Relaxed point defects in Ge19Sn3Si4 (P1)

Each is one defect in a periodic cell, named by the atoms that it adds and removes. Nearby atoms may have rearranged, and its site needn't be the most stable one. Unless it was free, the lattice is the bulk crystal's, which may come from another functional.

One interstitial Sn atom (Ge76Si16Sn13, charge -3, atomic moments summing to 0.5 μB), relaxed in r2SCAN+rVV10:
105
Lattice="-11.3097 -0.0379 -0.0004 5.6218 0.0393 11.232 0.0655 19.4959 0.0355" pbc="T T T"
Ge -9.76 4.188 0.033
Si -1.296 6.915 0.014
Ge -4.041 4.162 0.069
Sn -0.993 18.355 0.308
Sn -6.658 18.362 0.426
Ge -5.542 2.744 1.381
Ge 0.205 2.688 1.384
Ge -8.412 5.664 1.416
Ge -5.563 8.309 1.413
Ge 0.071 8.331 1.409
Ge -8.426 11.137 1.417
Ge -2.774 11.169 1.406
Ge -5.623 14.02 1.395
Ge 0.038 14.074 1.389
Ge -8.489 16.722 1.399
Ge -2.79 16.751 1.355
Ge -2.676 5.574 1.489
Sn -8.928 1.231 1.938
Sn -4.638 18.208 2.441
Sn 0.953 18.309 2.402
Ge -7.011 4.186 2.746
Ge -1.286 4.029 2.848
Si -9.851 6.943 2.84
Si -4.154 6.943 2.83
Ge -7.02 9.709 2.818
Ge -1.368 9.751 2.809
Ge -4.242 12.557 2.791
Ge 1.424 12.592 2.791
Si -7.092 15.333 2.81
Si -1.459 15.358 2.821
Sn -4.586 1.323 3.366
Ge -8.302 2.637 4.206
Ge 0.089 5.542 4.221
Ge -5.572 5.566 4.216
Ge -8.433 8.295 4.229
Ge -2.753 8.305 4.22
Ge -5.627 11.139 4.217
Ge 0.023 11.184 4.219
Ge -8.476 13.942 4.205
Ge -2.864 13.981 4.199
Ge -5.756 16.718 4.239
Ge -0.05 16.697 4.228
Ge -2.619 2.655 4.42
Sn 1.222 0.492 4.83
Ge -6.492 1.371 5.298
Sn -7.486 18.426 5.307
Ge 1.513 4.098 5.613
Si -7.008 6.934 5.611
Si -1.319 6.951 5.61
Ge -4.187 9.733 5.604
Ge 1.465 9.777 5.619
Ge -7.029 12.576 5.628
Ge -1.395 12.62 5.623
Si -4.219 15.412 5.602
Si 1.454 15.387 5.598
Ge -4.107 4.195 5.651
Sn -1.083 18.36 6.023
Ge -2.058 1.367 6.437
Ge -0.006 2.669 6.965
Ge 2.848 5.638 7
Ge -2.749 5.658 7.045
Ge -5.613 8.319 7.01
Ge 0.056 8.339 7.019
Ge -2.806 11.174 7.008
Ge 2.86 11.194 7.029
Ge -5.654 14.058 7.022
Ge -0.002 14.078 7.035
Ge 2.871 16.743 7.03
Ge -5.524 2.762 7.064
Ge -2.861 16.745 7.092
Sn -4.928 18.251 7.681
Sn 0.966 18.186 8.047
Ge -7.038 4.182 8.358
Ge -1.325 4.201 8.397
Si -4.194 6.988 8.424
Si 1.457 6.976 8.439
Ge -7.045 9.72 8.428
Ge -1.39 9.755 8.407
Ge -4.262 12.566 8.394
Ge 1.4 12.596 8.404
Si -1.486 15.354 8.487
Si 4.228 15.403 8.49
Sn -4.46 1.198 8.907
Sn 1.102 1.326 8.903
Ge -5.576 5.568 9.793
Ge -2.772 8.326 9.83
Ge 2.886 8.307 9.845
Ge -5.636 11.139 9.827
Ge 0.027 11.153 9.822
Ge -2.842 13.921 9.83
Ge 2.826 13.979 9.814
Ge -5.593 16.765 9.753
Ge -2.654 2.784 9.909
Ge 3.015 2.784 9.883
Ge 0.092 5.579 9.862
Ge -0.081 16.703 9.895
Ge -0.813 1.422 10.787
Ge 4.822 1.445 10.798
Si -1.332 6.986 11.231
Ge -4.19 9.75 11.234
Ge 1.473 9.763 11.226
Ge -1.38 12.574 11.237
Ge 4.277 12.621 11.236
Si -4.199 15.392 11.156
Si 1.447 15.385 11.188

One interstitial Ge atom (Ge77Si16Sn12, charge +2), relaxed in r2SCAN+rVV10:
105
Lattice="-11.3097 -0.0379 -0.0004 5.6218 0.0393 11.232 0.0655 19.4959 0.0355" pbc="T T T"
Si -7.033 6.941 0.035
Si -1.375 6.973 0.038
Ge -9.871 9.721 0.045
Ge -4.222 9.743 0.049
Ge -9.817 4.184 0.081
Ge -4.161 4.172 0.134
Ge -7.041 12.568 0.064
Ge -1.392 12.599 0.063
Sn -6.706 18.341 0.418
Sn -0.935 18.323 0.464
Ge 0.01 2.76 1.401
Ge -5.668 8.342 1.446
Ge -8.494 11.161 1.45
Ge -2.831 11.177 1.444
Ge -8.472 16.709 1.422
Sn -2.83 1.307 1.454
Ge -5.663 2.719 1.516
Ge -8.487 5.665 1.463
Ge -2.833 5.698 1.467
Ge 0 8.355 1.454
Ge -5.653 14.052 1.454
Ge -0.02 14.084 1.458
Ge -2.854 16.794 1.455
Sn 1.024 18.213 2.511
Sn -4.738 18.342 2.472
Ge -7.14 4.187 2.836
Ge -1.505 4.168 2.796
Ge -4.289 12.559 2.831
Ge 1.364 12.598 2.839
Si -4.285 6.989 2.871
Si 1.368 6.978 2.879
Ge -7.115 9.729 2.861
Ge -1.44 9.759 2.857
Si -7.126 15.352 2.892
Si -1.502 15.386 2.902
Sn 0.933 1.322 3.382
Ge -4.932 1.328 3.512
Ge -8.504 13.922 4.25
Ge -2.862 13.927 4.24
Ge -2.89 2.636 4.261
Ge -8.451 2.745 4.324
Ge -0.009 5.528 4.269
Ge -5.668 5.565 4.254
Ge -8.512 8.289 4.279
Ge -2.84 8.321 4.258
Ge -5.681 11.137 4.255
Ge -0.016 11.164 4.265
Ge -5.693 16.699 4.266
Ge -0.059 16.693 4.292
Ge -6.709 1.37 5.312
Ge -1.046 1.363 5.258
Si -1.405 6.97 5.64
Si -4.217 15.358 5.599
Si 1.435 15.375 5.615
Ge -4.215 4.2 5.682
Ge 1.459 4.206 5.748
Si -7.061 6.959 5.666
Ge -4.244 9.756 5.658
Ge 1.409 9.776 5.68
Ge -7.063 12.575 5.677
Ge -1.404 12.602 5.678
Sn -6.694 18.322 6.046
Sn -1.042 18.336 6.059
Ge -5.676 2.763 7.019
Ge -0.064 2.778 7.022
Ge -2.836 16.714 7.03
Ge 2.807 16.762 7.036
Ge -2.858 5.684 7.054
Ge 2.805 5.701 7.097
Ge -0.023 8.347 7.069
Ge -5.681 8.354 7.066
Ge -2.853 11.187 7.058
Ge 2.803 11.213 7.077
Ge -5.677 14.058 7.064
Ge -0.022 14.079 7.077
Sn -4.688 18.186 8.048
Sn 0.96 18.228 8.072
Ge -1.475 4.223 8.399
Ge 4.199 4.221 8.427
Si -4.293 6.987 8.471
Si 1.374 7.002 8.505
Ge -1.458 9.765 8.465
Ge 4.199 9.795 8.48
Ge -4.304 12.575 8.453
Ge 1.346 12.603 8.468
Si -1.502 15.372 8.521
Si 4.15 15.394 8.505
Sn -4.492 1.312 8.811
Sn 0.921 1.329 8.975
Ge 2.906 2.718 9.93
Ge -5.666 5.565 9.864
Ge -0.012 5.557 9.866
Ge -2.85 8.318 9.865
Ge 2.804 8.352 9.883
Ge -5.69 11.157 9.882
Ge -0.037 11.166 9.877
Ge -2.873 13.939 9.863
Ge 2.776 13.984 9.878
Ge -5.707 16.675 9.88
Ge -0.079 16.727 9.894
Ge -2.721 2.804 9.952
Ge 4.889 1.38 10.69
Ge -0.978 1.413 10.922
Si -4.231 15.365 11.234
Si 1.411 15.426 11.241

One interstitial Ge atom (Ge77Si16Sn12, charge -2), loosely relaxed in r2SCAN+rVV10:
105
Lattice="-11.3097 -0.0379 -0.0004 5.6218 0.0393 11.232 0.0655 19.4959 0.0355" pbc="T T T"
Ge -4.053 4.163 0.062
Sn -0.962 18.333 0.371
Sn -6.438 18.283 0.527
Ge -5.538 2.694 1.344
Ge 0.055 13.991 1.338
Ge -2.741 16.644 1.283
Ge -8.435 16.749 1.326
Ge 0.118 2.752 1.355
Ge -8.379 5.614 1.382
Ge -2.72 5.676 1.4
Ge -5.571 8.296 1.388
Ge 0.083 8.309 1.378
Ge -8.423 11.124 1.379
Ge -2.777 11.139 1.36
Ge -5.639 14.035 1.383
Sn 0.989 18.171 2.457
Ge -6.988 4.13 2.711
Ge -1.346 4.183 2.713
Ge -4.248 12.526 2.735
Sn -4.334 18.088 2.704
Si -9.824 6.916 2.791
Si -4.173 6.948 2.814
Ge -7.02 9.706 2.775
Ge -1.375 9.717 2.767
Ge -9.896 12.499 2.754
Si -7.15 15.327 2.802
Si -1.409 15.272 2.762
Sn -4.513 1.297 3.316
Sn 1.08 1.313 3.306
Ge -2.842 13.899 4.145
Ge -8.279 2.717 4.24
Ge -5.542 5.494 4.185
Ge 0.121 5.529 4.182
Ge -8.404 8.265 4.183
Ge -2.759 8.302 4.202
Ge -5.635 11.132 4.188
Ge 0.028 11.122 4.183
Ge -8.541 13.93 4.167
Ge -2.577 2.788 4.283
Ge -5.726 16.57 4.265
Ge -0.177 16.691 4.256
Ge -2.188 17.891 4.957
Ge -6.506 1.334 5.188
Ge -0.724 1.581 5.266
Ge 1.684 4.278 5.646
Si -1.32 6.922 5.576
Si -6.915 6.956 5.562
Ge 1.442 9.691 5.577
Ge -4.161 9.763 5.589
Ge -7.13 12.504 5.581
Ge -1.362 12.584 5.581
Si -4.351 15.114 5.583
Si 1.41 15.4 5.554
Ge -4.074 4.158 5.666
Sn -6.635 18.297 6.009
Ge -2.854 16.448 6.823
Ge -5.56 2.706 6.978
Ge 0.234 2.931 7.02
Ge -2.756 5.661 7.027
Ge 2.983 5.751 7.018
Ge -5.563 8.334 6.986
Ge 0.035 8.298 7.003
Ge 2.813 11.112 6.974
Ge -2.784 11.188 6.996
Ge -5.794 13.918 7.038
Ge 0.025 14.035 7.003
Ge 2.794 16.785 6.972
Sn -1.605 19.424 7.062
Sn 0.873 18.254 7.924
Sn -4.574 18.085 7.981
Ge -7.006 4.16 8.339
Ge -1.368 4.183 8.364
Si -4.194 6.965 8.421
Si 1.455 6.959 8.423
Ge -7.045 9.703 8.375
Ge -1.393 9.738 8.396
Ge -4.277 12.54 8.393
Ge 1.4 12.535 8.364
Si -1.45 15.334 8.425
Si 4.136 15.386 8.455
Sn -4.619 1.214 8.927
Sn 1.133 1.317 8.927
Ge -2.651 2.678 9.836
Ge -5.552 5.514 9.797
Ge 0.082 5.535 9.83
Ge -2.768 8.299 9.815
Ge 2.887 8.309 9.799
Ge -5.635 11.093 9.801
Ge 0.019 11.139 9.809
Ge -2.838 13.932 9.782
Ge 2.794 13.925 9.786
Ge -5.695 16.66 9.83
Ge -0.036 16.724 9.812
Ge 3.006 2.805 9.88
Ge -0.856 1.321 10.801
Ge 4.752 1.418 10.833
Si 1.425 15.351 11.129
Ge -4.069 4.146 11.237
Si -1.319 6.958 11.201
Si 4.338 6.969 11.18
Ge -4.186 9.724 11.211
Ge 1.47 9.738 11.196
Ge -1.386 12.582 11.212
Ge 4.275 12.579 11.183
Si -4.186 15.349 11.16

One interstitial Ge atom (Ge77Si16Sn12, charge -4), loosely relaxed in r2SCAN+rVV10:
105
Lattice="-11.3097 -0.0379 -0.0004 5.6218 0.0393 11.232 0.0655 19.4959 0.0355" pbc="T T T"
Ge -9.821 4.139 0.075
Ge -4.093 4.226 0.072
Sn -6.685 18.35 0.403
Sn -0.919 18.389 0.39
Ge -5.604 2.782 1.37
Ge -8.433 5.649 1.397
Ge -5.605 8.337 1.396
Ge 0.064 8.351 1.385
Ge -8.431 11.175 1.393
Ge -2.779 11.185 1.386
Ge -5.602 14.083 1.394
Ge 0.039 14.09 1.388
Ge -8.51 16.747 1.431
Ge -2.755 16.786 1.352
Ge 0.21 2.572 1.505
Ge -2.724 5.674 1.464
Ge -8.884 1.277 1.73
Sn -4.633 18.245 2.386
Sn 1.081 18.521 2.444
Ge -1.381 4.06 2.813
Ge -7.1 4.151 2.788
Si -9.874 6.944 2.815
Si -4.208 6.989 2.81
Ge -7.034 9.752 2.8
Ge -1.38 9.759 2.794
Ge -4.22 12.596 2.772
Ge 1.422 12.611 2.778
Si -7.096 15.366 2.832
Si -1.406 15.416 2.829
Sn -4.614 1.343 3.339
Ge -8.547 2.459 3.985
Sn 0.095 1.294 4.202
Ge 0.057 5.547 4.192
Ge -5.604 5.572 4.187
Ge -8.44 8.304 4.198
Ge -2.777 8.318 4.205
Ge -5.615 11.175 4.199
Ge 0.035 11.179 4.196
Ge -8.463 13.943 4.198
Ge -2.787 13.974 4.173
Ge -5.647 16.702 4.21
Ge 0.033 16.805 4.188
Ge -2.577 2.547 4.46
Ge -6.656 1.385 5.145
Si 1.481 15.424 5.547
Ge 1.512 4.075 5.562
Ge -4.12 4.179 5.606
Si -7.005 6.966 5.59
Si -1.343 6.951 5.589
Ge -4.183 9.765 5.6
Ge 1.463 9.775 5.6
Ge -7.012 12.601 5.622
Ge -1.344 12.63 5.611
Si -4.156 15.378 5.555
Sn -6.614 18.357 5.995
Sn -0.966 18.518 5.963
Ge -2.257 1.359 6.682
Ge -0.069 2.628 6.889
Ge -5.68 2.79 6.937
Ge 2.808 5.698 6.95
Ge -2.704 16.751 6.919
Ge -2.789 5.659 7.028
Ge -5.615 8.34 6.996
Ge 0.024 8.357 7.003
Ge -2.791 11.211 6.995
Ge 2.862 11.211 7
Ge -5.628 14.089 7.01
Ge 0.041 14.111 7.014
Ge 2.866 16.799 6.985
Sn -4.575 18.215 7.993
Sn 1.005 18.267 8.02
Ge -7.1 4.236 8.333
Ge -1.356 4.187 8.356
Si -4.22 6.99 8.418
Si 1.429 7.006 8.419
Ge -7.054 9.745 8.413
Ge -1.396 9.787 8.408
Ge -4.245 12.597 8.388
Ge 1.418 12.62 8.389
Si -1.451 15.385 8.46
Si 4.217 15.437 8.453
Sn -4.687 1.337 8.905
Sn 1.048 1.389 8.89
Ge -5.611 5.571 9.8
Ge 0.052 5.602 9.83
Ge -2.795 8.344 9.812
Ge 2.861 8.331 9.814
Ge -5.638 11.173 9.809
Ge 0.031 11.193 9.815
Ge -2.818 13.959 9.81
Ge 2.837 14.007 9.802
Ge -5.645 16.73 9.834
Ge -0.042 16.754 9.847
Ge -2.719 2.75 9.88
Ge 2.96 2.836 9.89
Ge -0.877 1.41 10.788
Ge 4.734 1.471 10.866
Si -1.366 6.999 11.218
Si 4.293 7.002 11.211
Ge -4.199 9.781 11.215
Ge 1.46 9.78 11.212
Ge -1.365 12.624 11.237
Ge 4.28 12.646 11.229
Si -4.175 15.385 11.177
Si 1.472 15.438 11.169

One interstitial Ge atom (Ge77Si16Sn12, charge +1, atomic moments summing to 0.5 μB), loosely relaxed in r2SCAN+rVV10:
105
Lattice="-11.3097 -0.0379 -0.0004 5.6218 0.0393 11.232 0.0655 19.4959 0.0355" pbc="T T T"
Si -7.033 6.944 0.034
Si -1.378 6.971 0.036
Ge -9.875 9.718 0.044
Ge -4.222 9.744 0.047
Ge -9.827 4.183 0.099
Ge -4.153 4.157 0.139
Ge -7.043 12.571 0.064
Ge -1.393 12.599 0.064
Sn -6.702 18.341 0.424
Sn -0.937 18.317 0.438
Ge -0.012 2.734 1.386
Ge -5.665 8.341 1.448
Ge -8.495 11.162 1.448
Ge -2.832 11.179 1.445
Ge -8.473 16.717 1.424
Sn -2.832 1.206 1.461
Ge -5.64 2.684 1.529
Ge -8.485 5.667 1.465
Ge -2.832 5.696 1.467
Ge -0.001 8.35 1.455
Ge -5.655 14.06 1.454
Ge -0.021 14.09 1.457
Ge -2.855 16.81 1.457
Sn 1.013 18.216 2.497
Sn -4.742 18.339 2.489
Ge -7.124 4.184 2.819
Ge -1.507 4.157 2.794
Ge -4.289 12.563 2.83
Ge 1.364 12.6 2.837
Si -4.282 6.986 2.871
Si 1.372 6.981 2.885
Ge -7.11 9.733 2.859
Ge -1.44 9.759 2.857
Si -7.129 15.356 2.894
Si -1.503 15.391 2.898
Sn 0.921 1.326 3.376
Ge -4.957 1.32 3.535
Ge -2.899 2.61 4.232
Ge -8.506 13.926 4.248
Ge -2.863 13.934 4.237
Ge -8.457 2.754 4.31
Ge -0.016 5.532 4.261
Ge -5.665 5.56 4.254
Ge -8.505 8.295 4.277
Ge -2.841 8.323 4.259
Ge -5.679 11.141 4.254
Ge -0.017 11.167 4.263
Ge -5.698 16.704 4.273
Ge -0.058 16.698 4.286
Ge -6.728 1.386 5.331
Ge -1.046 1.369 5.251
Si -1.405 6.971 5.641
Si -4.219 15.357 5.601
Si 1.435 15.379 5.614
Ge -4.195 4.186 5.668
Ge 1.451 4.21 5.744
Si -7.06 6.957 5.663
Ge -4.243 9.757 5.659
Ge 1.41 9.776 5.678
Ge -7.062 12.576 5.673
Ge -1.405 12.604 5.676
Sn -6.698 18.326 6.053
Sn -1.04 18.34 6.053
Ge -5.679 2.783 7.025
Ge -0.064 2.774 7.025
Ge -2.834 16.72 7.025
Ge 2.805 16.767 7.04
Ge -2.857 5.68 7.053
Ge 2.804 5.701 7.095
Ge -0.023 8.348 7.069
Ge -5.679 8.351 7.067
Ge -2.854 11.192 7.059
Ge 2.802 11.217 7.074
Ge -5.678 14.06 7.064
Ge -0.022 14.083 7.077
Sn -4.682 18.19 8.047
Sn 0.954 18.231 8.074
Ge -1.466 4.229 8.403
Ge 4.181 4.221 8.445
Si -4.288 6.983 8.473
Si 1.375 7.003 8.506
Ge -1.456 9.769 8.465
Ge 4.199 9.795 8.476
Ge -4.305 12.576 8.455
Ge 1.35 12.608 8.469
Si -1.502 15.374 8.519
Si 4.15 15.393 8.503
Sn -4.48 1.326 8.802
Sn 0.924 1.332 8.985
Ge 2.915 2.7 9.947
Ge -5.664 5.565 9.866
Ge -0.003 5.559 9.878
Ge -2.849 8.322 9.865
Ge 2.805 8.355 9.881
Ge -5.692 11.159 9.882
Ge -0.036 11.173 9.877
Ge -2.873 13.943 9.863
Ge 2.778 13.991 9.882
Ge -5.703 16.674 9.873
Ge -0.081 16.73 9.898
Ge -2.717 2.816 9.964
Ge 4.903 1.374 10.674
Ge -0.972 1.413 10.923
Si -4.228 15.368 11.233
Si 1.413 15.431 11.244

One interstitial Ge atom (Ge77Si16Sn12, charge -1, atomic moments summing to 0.5 μB), loosely relaxed in r2SCAN+rVV10:
105
Lattice="-11.3097 -0.0379 -0.0004 5.6218 0.0393 11.232 0.0655 19.4959 0.0355" pbc="T T T"
Ge -9.732 4.099 0.043
Ge -4.093 4.168 0.065
Sn -6.588 18.266 0.292
Sn -0.95 18.314 0.378
Ge -8.405 16.695 1.326
Ge -2.749 16.684 1.33
Ge -5.58 2.723 1.363
Ge 0.097 2.728 1.408
Ge -8.405 5.62 1.389
Ge -2.742 5.648 1.421
Ge -5.577 8.282 1.385
Ge 0.077 8.309 1.381
Ge -8.409 11.133 1.365
Ge -2.763 11.145 1.378
Ge -5.593 14.028 1.365
Ge 0.073 14.025 1.366
Sn -4.59 18.19 2.349
Sn 1.031 18.125 2.424
Ge -7.025 4.144 2.727
Ge -1.388 4.138 2.758
Si -9.846 6.909 2.807
Si -4.187 6.938 2.825
Ge -7.021 9.703 2.774
Ge -1.367 9.715 2.781
Ge -9.868 12.51 2.757
Ge -4.224 12.545 2.762
Si -7.076 15.322 2.799
Si -1.39 15.328 2.802
Sn 1.116 1.232 3.287
Sn -4.589 1.285 3.3
Ge -8.307 2.692 4.231
Ge -5.558 5.483 4.197
Ge 0.085 5.505 4.192
Ge -8.412 8.259 4.189
Ge -2.762 8.291 4.206
Ge -5.618 11.128 4.187
Ge 0.055 11.122 4.182
Ge -8.49 13.939 4.159
Ge -2.789 13.927 4.164
Ge -5.645 16.677 4.168
Ge -2.631 2.693 4.303
Ge -0.146 16.754 4.304
Ge -2.029 18.351 4.848
Ge -0.875 1.201 5.173
Ge -6.535 1.344 5.202
Si -4.165 15.364 5.53
Si 1.437 15.385 5.545
Ge 1.547 4.128 5.647
Si -6.979 6.897 5.579
Si -1.319 6.927 5.587
Ge -4.184 9.724 5.598
Ge 1.492 9.732 5.594
Ge -7.015 12.59 5.59
Ge -1.344 12.561 5.587
Ge -4.087 4.135 5.674
Sn -6.69 18.296 5.928
Ge -2.655 16.791 6.851
Ge 0.099 2.647 7.008
Ge -5.596 2.714 6.996
Ge -2.754 5.641 7.028
Ge 2.867 5.657 7.008
Ge -5.602 8.286 6.999
Ge 0.053 8.321 7
Ge -2.78 11.155 6.986
Ge 2.893 11.167 6.986
Ge -5.605 14.047 7
Ge 0.051 14.017 6.991
Ge 2.85 16.719 6.975
Sn -1.809 19.452 7.616
Sn 0.922 18.256 7.803
Sn -4.702 18.132 7.952
Ge -1.401 4.102 8.335
Ge -7.051 4.153 8.348
Si -4.203 6.937 8.429
Si 1.431 6.952 8.426
Ge -7.03 9.704 8.401
Ge -1.386 9.733 8.398
Ge 1.43 12.541 8.374
Ge -4.225 12.553 8.374
Si -1.38 15.365 8.4
Si 4.216 15.36 8.442
Sn -4.719 1.24 8.971
Sn 1.161 1.234 8.991
Ge -2.789 13.953 9.749
Ge 0.091 16.705 9.743
Ge -5.579 5.499 9.809
Ge 0.051 5.501 9.799
Ge -2.772 8.291 9.808
Ge 2.88 8.297 9.81
Ge -5.61 11.121 9.802
Ge 0.038 11.133 9.805
Ge 2.85 13.921 9.783
Ge -5.666 16.656 9.838
Ge -2.708 2.671 9.86
Ge 2.977 2.808 9.91
Ge -0.878 1.355 10.815
Ge 4.695 1.411 10.901
Si -4.157 15.334 11.147
Si 1.491 15.356 11.136
Si -1.337 6.937 11.191
Si 4.326 6.954 11.202
Ge -4.175 9.726 11.207
Ge 1.474 9.737 11.211
Ge -1.355 12.593 11.197
Ge 4.301 12.587 11.214

One interstitial Ge atom (Ge77Si16Sn12, charge -3, atomic moments summing to 0.5 μB), loosely relaxed in r2SCAN+rVV10:
105
Lattice="-11.3097 -0.0379 -0.0004 5.6218 0.0393 11.232 0.0655 19.4959 0.0355" pbc="T T T"
Ge -9.81 4.147 0.072
Ge -4.089 4.211 0.068
Sn -6.657 18.337 0.388
Sn -0.932 18.389 0.371
Ge -2.757 16.788 1.347
Ge -5.605 2.784 1.369
Ge -8.43 5.657 1.401
Ge -5.592 8.335 1.391
Ge 0.062 8.352 1.387
Ge -8.428 11.171 1.395
Ge -2.777 11.184 1.385
Ge -5.603 14.08 1.394
Ge 0.046 14.098 1.391
Ge -8.489 16.744 1.403
Ge 0.193 2.581 1.48
Ge -2.719 5.647 1.468
Ge -8.923 1.281 1.78
Sn -4.627 18.241 2.39
Sn 1.08 18.477 2.406
Ge -1.348 4.08 2.832
Ge -7.094 4.158 2.786
Si -9.865 6.959 2.815
Si -4.2 6.978 2.813
Ge -7.024 9.749 2.799
Ge -1.38 9.759 2.796
Ge -9.886 12.573 2.778
Ge -4.216 12.597 2.773
Si -7.093 15.372 2.828
Si -1.405 15.433 2.828
Sn -4.625 1.342 3.329
Ge -8.534 2.473 4.009
Sn 0.091 1.267 4.196
Ge -5.607 5.573 4.19
Ge 0.065 5.581 4.201
Ge -8.432 8.312 4.2
Ge -2.78 8.323 4.208
Ge -5.614 11.177 4.201
Ge 0.036 11.181 4.197
Ge -8.468 13.954 4.193
Ge -2.78 13.981 4.172
Ge -5.649 16.705 4.211
Ge 0.035 16.819 4.189
Ge -2.606 2.57 4.434
Ge -6.65 1.382 5.149
Si 1.481 15.439 5.547
Ge 1.5 4.092 5.562
Ge -4.129 4.189 5.613
Si -7.009 6.964 5.593
Si -1.348 6.964 5.597
Ge -4.189 9.763 5.602
Ge 1.464 9.778 5.602
Ge -7.017 12.604 5.621
Ge -1.346 12.628 5.611
Si -4.161 15.377 5.551
Sn -6.621 18.358 5.991
Sn -0.998 18.476 5.988
Ge -2.233 1.376 6.633
Ge -0.055 2.63 6.907
Ge -5.68 2.79 6.934
Ge -2.731 16.736 6.946
Ge -2.788 5.662 7.03
Ge 2.811 5.686 6.955
Ge -5.619 8.339 7.004
Ge 0.026 8.362 7.007
Ge -2.794 11.208 6.995
Ge 2.864 11.21 7.005
Ge -5.628 14.088 7.01
Ge 0.039 14.114 7.008
Ge 2.867 16.803 6.986
Sn -4.594 18.213 7.995
Sn 1.004 18.264 8.018
Ge -7.1 4.223 8.336
Ge -1.352 4.195 8.359
Si -4.219 6.989 8.424
Si 1.427 7.002 8.418
Ge -7.051 9.747 8.421
Ge -1.399 9.786 8.409
Ge -4.248 12.596 8.386
Ge 1.416 12.62 8.386
Si -1.449 15.378 8.463
Si 4.214 15.432 8.452
Sn -4.667 1.341 8.887
Sn 1.034 1.377 8.913
Ge -5.609 5.562 9.799
Ge 0.056 5.601 9.834
Ge -2.794 8.343 9.816
Ge 2.865 8.328 9.818
Ge -5.635 11.176 9.815
Ge 0.026 11.194 9.812
Ge -2.82 13.954 9.809
Ge 2.837 14.001 9.801
Ge -5.653 16.727 9.831
Ge -0.029 16.74 9.839
Ge -2.717 2.763 9.873
Ge 2.957 2.823 9.886
Ge -0.905 1.411 10.808
Ge 4.74 1.464 10.843
Si -1.362 7 11.219
Si 4.299 6.989 11.219
Ge -4.199 9.78 11.217
Ge 1.461 9.784 11.206
Ge -1.365 12.621 11.238
Ge 4.281 12.65 11.233
Si -4.176 15.387 11.167
Si 1.475 15.429 11.169

One interstitial Si atom (Ge76Si17Sn12, charge -2), loosely relaxed in r2SCAN+rVV10:
105
Lattice="-11.3097 -0.0379 -0.0004 5.6218 0.0393 11.232 0.0655 19.4959 0.0355" pbc="T T T"
Si -6.979 6.929 0.023
Si -1.327 6.926 0.029
Ge -4.174 9.75 0.019
Ge -9.766 4.112 0.106
Ge -4.115 4.159 0.115
Ge -9.829 9.701 0.051
Ge -1.348 12.571 0.058
Si -9.817 15.439 0.113
Sn -6.711 18.258 0.581
Ge -2.799 16.677 1.215
Sn 0.551 18.726 1.227
Ge -5.598 2.712 1.435
Ge -8.426 5.635 1.447
Ge -5.598 8.316 1.434
Ge 0.06 8.304 1.446
Ge -8.439 11.148 1.44
Ge -2.759 11.137 1.447
Ge -5.582 13.956 1.402
Ge 0.052 14.061 1.444
Ge 0.106 2.711 1.512
Ge -2.774 5.66 1.471
Ge -8.53 16.721 1.786
Sn -4.554 18.127 2.453
Ge -7.07 4.133 2.79
Ge -1.406 4.155 2.799
Ge -7.02 9.733 2.836
Ge -4.175 12.559 2.825
Ge 1.441 12.589 2.845
Si -1.422 15.455 2.757
Si -4.216 6.958 2.879
Si 1.452 6.957 2.876
Ge -1.371 9.715 2.853
Si -6.983 15.22 2.876
Sn 1.066 1.042 3.431
Sn -4.609 1.247 3.367
Ge -0.573 17.592 3.447
Si 1.804 17.522 3.993
Ge -5.595 5.495 4.25
Ge -8.421 8.289 4.246
Ge -5.576 11.124 4.242
Ge 0.038 11.155 4.247
Ge -2.76 14.02 4.185
Ge -8.377 2.665 4.273
Ge -2.684 2.717 4.324
Ge 0.071 5.51 4.257
Ge -2.769 8.292 4.277
Ge -8.397 13.885 4.266
Ge -5.631 16.625 4.262
Ge -6.57 1.347 5.261
Ge -0.92 1.379 5.332
Si 1.61 15.54 5.469
Si -6.982 6.938 5.636
Ge -1.337 12.645 5.63
Si -4.148 15.346 5.611
Ge -4.124 4.146 5.727
Ge 1.559 4.168 5.71
Si -1.331 6.929 5.652
Ge -4.153 9.753 5.676
Ge 1.472 9.751 5.651
Ge -6.974 12.523 5.672
Sn -6.901 18.268 5.859
Sn -0.976 18.312 5.937
Ge 0.057 14.2 6.944
Ge -5.589 14.008 7.048
Ge -2.81 16.775 6.997
Ge -5.612 2.706 7.063
Ge 0.05 2.781 7.059
Ge -2.794 5.661 7.083
Ge 2.873 5.698 7.062
Ge -5.61 8.329 7.058
Ge 0.042 8.331 7.057
Ge -2.762 11.227 7.06
Ge 2.862 11.186 7.051
Ge 2.921 16.603 7.162
Sn -4.774 18.186 7.933
Sn 1.045 18.168 8.07
Ge -7.085 4.152 8.394
Ge -1.426 4.174 8.427
Ge -1.387 9.76 8.445
Ge 1.4 12.649 8.361
Si -4.233 6.963 8.491
Si 1.426 6.973 8.488
Ge 4.254 9.767 8.467
Ge -4.23 12.58 8.486
Si -1.486 15.396 8.452
Si 4.327 15.311 8.569
Sn -4.652 1.228 9.009
Sn 0.979 1.295 9
Ge 0.021 11.205 9.82
Ge 2.827 13.948 9.838
Ge -2.716 2.714 9.932
Ge 2.934 2.778 9.939
Ge -5.61 5.503 9.864
Ge 0.041 5.541 9.875
Ge -2.793 8.324 9.865
Ge 2.858 8.327 9.874
Ge -5.637 11.139 9.876
Ge -2.853 14.042 9.889
Ge -0.146 16.726 9.903
Ge -5.69 16.78 9.938
Sn 3.52 18.416 10.545
Ge -0.963 1.332 10.932
Ge 4.701 1.379 10.928
Si 1.368 15.338 11.148
Ge -1.409 12.598 11.253
